Relaxed structures from a DFT study of these cases:
- Cu in place of one Nb atom in the top plane of the Nb(110) surface
- Cu in place of one Nb atom 2.2 Å below the Nb(110) surface
- Cu in place of one Nb atom 4.6 Å below the Nb(110) surface

They can include metastable forms, forms that only their symmetry keeps from distorting, and reference structures, such as a clean host or a free molecule. Many lattices were held, and may come from another functional. Learned potentials proposed many of the starting structures, and made any amorphous part.

A slab (1 Cu and 47 Nb atoms), relaxed in rev-vdW-DF2 with the first 16 atoms held:
48
Lattice="8.0564 0 0 -2.6855 7.5957 0 0 0 25.1" pbc="T T F"
Nb 4.028 0 5.5
Nb 6.714 0.949 5.5
Nb 1.343 1.899 5.5
Nb 4.028 2.848 5.5
Nb -1.343 3.798 5.5
Nb 1.343 4.747 5.5
Nb 4.028 5.697 5.5
Nb -1.343 6.646 5.5
Nb 0 0 7.826
Nb 2.686 0.949 7.826
Nb 5.371 1.899 7.826
Nb 0 2.848 7.826
Nb 2.686 3.798 7.826
Nb 5.371 4.747 7.826
Nb 0 5.697 7.826
Nb 2.686 6.646 7.826
Nb 4.031 2.845 10.146
Nb -1.342 3.797 10.149
Nb 1.341 4.748 10.146
Nb 1.343 7.594 10.149
Nb 6.716 0.947 10.156
Nb 1.34 1.893 10.155
Nb 4.032 5.7 10.155
Nb -1.343 6.646 10.156
Nb 2.688 3.794 12.446
Nb 2.676 0.935 12.481
Nb 5.364 1.901 12.45
Nb -0.003 2.831 12.481
Nb 5.379 4.757 12.481
Nb 0.011 5.686 12.451
Nb 2.699 6.651 12.481
Nb -2.683 7.592 12.529
Nb 6.7 0.956 14.833
Nb 1.361 1.911 14.823
Nb 4.043 2.835 14.798
Nb -1.338 3.791 14.786
Nb 1.337 4.748 14.799
Nb 4.02 5.672 14.823
Nb -1.319 6.626 14.834
Nb 1.348 7.589 14.786
Cu -2.68 7.589 16.92
Nb 2.746 0.977 17.001
Nb 5.409 1.869 17.037
Nb 0.022 2.903 17.001
Nb 5.363 4.677 17
Nb -0.024 5.711 17.038
Nb 2.638 6.603 17.001
Nb 2.692 3.79 17.078

A slab (1 Cu and 47 Nb atoms), relaxed in rev-vdW-DF2 with the first 16 atoms held:
48
Lattice="8.0564 0 0 -2.6855 7.5957 0 0 0 25.1" pbc="T T F"
Nb 4.028 0 5.5
Nb 6.714 0.949 5.5
Nb 1.343 1.899 5.5
Nb 4.028 2.848 5.5
Nb -1.343 3.798 5.5
Nb 1.343 4.747 5.5
Nb 4.028 5.697 5.5
Nb -1.343 6.646 5.5
Nb 0 0 7.826
Nb 2.686 0.949 7.826
Nb 5.371 1.899 7.826
Nb 0 2.848 7.826
Nb 2.686 3.798 7.826
Nb 5.371 4.747 7.826
Nb 0 5.697 7.826
Nb 2.686 6.646 7.826
Nb 4.017 0.008 10.138
Nb 1.343 1.899 10.13
Nb -1.33 3.789 10.138
Nb 4.029 5.696 10.149
Nb 6.706 0.937 10.161
Nb 4.037 2.86 10.161
Nb 1.352 4.759 10.161
Nb -1.351 6.634 10.161
Nb 2.687 0.949 12.468
Nb 5.372 1.898 12.461
Nb 0.001 2.848 12.468
Nb 2.697 3.811 12.47
Nb 5.368 4.75 12.452
Nb 0.001 5.696 12.461
Nb 2.691 6.642 12.452
Nb 5.362 7.581 12.469
Cu 4.03 5.696 14.725
Nb 6.699 0.921 14.779
Nb 1.345 1.898 14.779
Nb 4.046 2.876 14.779
Nb 6.692 3.814 14.762
Nb 1.365 4.771 14.78
Nb -1.362 6.621 14.779
Nb 1.369 7.578 14.762
Nb 2.702 0.939 16.944
Nb -0.013 2.859 16.944
Nb 5.373 1.899 17.022
Nb 2.716 3.838 17.004
Nb 5.345 4.767 16.983
Nb 0.002 5.696 17.023
Nb 2.715 6.626 16.983
Nb 5.344 7.554 17.003

A slab (1 Cu and 47 Nb atoms), relaxed in rev-vdW-DF2 with the first 16 atoms held:
48
Lattice="8.0564 0 0 -2.6855 7.5957 0 0 0 25.1" pbc="T T F"
Nb 4.028 0 5.5
Nb 6.714 0.949 5.5
Nb 1.343 1.899 5.5
Nb 4.028 2.848 5.5
Nb -1.343 3.798 5.5
Nb 1.343 4.747 5.5
Nb 4.028 5.697 5.5
Nb -1.343 6.646 5.5
Nb 0 0 7.826
Nb 2.686 0.949 7.826
Nb 5.371 1.899 7.826
Nb 0 2.848 7.826
Nb 2.686 3.798 7.826
Nb 5.371 4.747 7.826
Nb 0 5.697 7.826
Nb 2.686 6.646 7.826
Nb 4.034 0.008 10.148
Nb 6.698 0.96 10.142
Nb 1.343 1.899 10.142
Nb 4.044 2.837 10.142
Nb 6.709 3.79 10.148
Nb 4.028 5.697 10.142
Nb 1.354 4.74 10.167
Nb -1.354 6.654 10.167
Nb 8.026 0.022 12.439
Nb 2.695 0.963 12.438
Nb -0.008 2.834 12.437
Nb 2.718 3.775 12.44
Nb 5.362 4.734 12.438
Nb 0.001 5.696 12.445
Nb 2.696 6.658 12.438
Cu 5.372 1.898 12.465
Nb 4.038 0.009 14.742
Nb 1.345 1.897 14.747
Nb 6.708 3.785 14.742
Nb 1.347 4.744 14.735
Nb 4.031 5.695 14.747
Nb -1.342 6.645 14.735
Nb 6.71 0.952 14.762
Nb 4.036 2.843 14.764
Nb 2.695 0.95 16.973
Nb 5.374 1.897 16.983
Nb -0.004 2.842 16.972
Nb 2.659 3.817 16.99
Nb 5.373 4.737 16.973
Nb 0.004 5.695 17.007
Nb 2.69 6.652 16.972
Nb -2.652 7.573 16.99
